Relaxed crystal structures

CuBSe2 (I-42d), relaxed in r2SCAN+rVV10:
{"group": "I-42d", "cell": {"a": 5.271, "c": 9.637}, "sites": [["Cu", "4a", 0, 0, 0], ["B", "4b", 0, 0, 0.5], ["Se", "8d", 0.2958, 0.25, 0.125]]}
